Relaxed structures: Pm-3m HfRu(110) on Fm-3m TaN(100)

2 cells of HfRu(110) on 3 of TaN(100), with [001] along [011]; the film is strained by +2.2% and −3.6% in the plane and +0.1% along its normal. The learned potential PET-MAD placed the film on the substrate, for up to three pairs of terminations. DFT then relaxed up to 6 Å on each side of the interface, with the rest of the substrate held and the rest of the film rigid, and the same atoms of each slab alone.

The interface (12 Hf, 18 N, 12 Ru and 18 Ta atoms), relaxed in r2SCAN+rVV10:
60
Lattice="3.1032 0 0 0 9.3095 0 0 0 38.4" pbc="T T F"
N 2.826 3.003 6.502
N 2.826 6.106 6.502
N 2.826 9.209 6.502
Ta 1.272 1.448 6.863
Ta 1.272 4.551 6.863
Ta 1.272 7.654 6.863
Ta 2.865 3.025 8.789
Ta 2.865 6.128 8.789
Ta 2.865 9.231 8.789
N 1.314 1.476 9.04
N 1.314 4.58 9.04
N 1.314 7.683 9.04
N 2.802 3.011 11.043
N 2.802 6.114 11.043
N 2.802 9.217 11.043
Ta 1.259 1.462 11.255
Ta 1.259 4.565 11.255
Ta 1.259 7.668 11.255
Ta 3.097 0.132 13.228
Ta 3.061 3.322 13.222
Ta 3.074 6.385 13.265
N 1.523 1.723 13.402
N 1.513 4.847 13.566
N 1.528 7.906 13.565
N 2.988 0.112 15.448
N 3.012 3.19 15.457
Ta 1.428 1.625 15.569
N 3.038 6.341 15.568
Ta 1.466 4.738 15.842
Ta 1.44 7.904 15.853
N 1.527 1.718 17.62
Ta 3.089 0.182 17.748
Ta 3.082 3.256 17.745
N 1.531 4.849 18.064
N 1.532 7.885 18.059
Ta 3.077 6.37 18.348
Hf 1.534 4.121 20.335
Hf 1.535 8.627 20.328
Ru 3.087 1.727 20.451
Ru 3.086 6.373 20.752
Hf 1.534 1.719 22.631
Ru 3.086 4.045 22.768
Ru 3.087 8.703 22.764
Hf 1.535 6.374 22.871
Ru 3.086 1.719 25.028
Hf 1.535 4.006 25.024
Hf 1.535 8.742 25.023
Ru 3.086 6.374 25.092
Hf 1.535 1.719 27.314
Ru 3.086 4.046 27.314
Hf 1.535 6.374 27.314
Ru 3.086 8.701 27.314
Ru 3.087 1.716 29.605
Hf 1.539 4.044 29.642
Ru 3.087 6.371 29.605
Hf 1.539 8.698 29.642
Ru 3.092 4.037 31.717
Ru 3.092 8.692 31.717
Hf 1.54 1.716 31.922
Hf 1.54 6.371 31.922

The strained slab of Pm-3m HfRu(110) alone (12 Hf and 12 Ru atoms), relaxed in r2SCAN+rVV10:
24
Lattice="3.1032 0 0 0 9.3095 0 0 0 25.6" pbc="T T F"
Hf 1.32 3.829 7.094
Hf 1.32 8.484 7.094
Ru 2.871 1.501 7.259
Ru 2.871 6.155 7.259
Hf 1.32 1.502 9.367
Ru 2.871 3.829 9.393
Hf 1.32 6.156 9.367
Ru 2.871 8.483 9.393
Ru 2.871 1.502 11.681
Hf 1.319 3.829 11.661
Ru 2.871 6.156 11.681
Hf 1.319 8.484 11.661
Hf 1.319 1.502 13.936
Ru 2.871 3.829 13.936
Hf 1.319 6.157 13.936
Ru 2.871 8.484 13.936
Ru 2.871 1.499 16.227
Ru 2.871 6.154 16.227
Hf 1.323 3.827 16.264
Hf 1.323 8.482 16.264
Ru 2.876 3.82 18.339
Ru 2.876 8.475 18.339
Hf 1.324 1.499 18.544
Hf 1.324 6.154 18.544
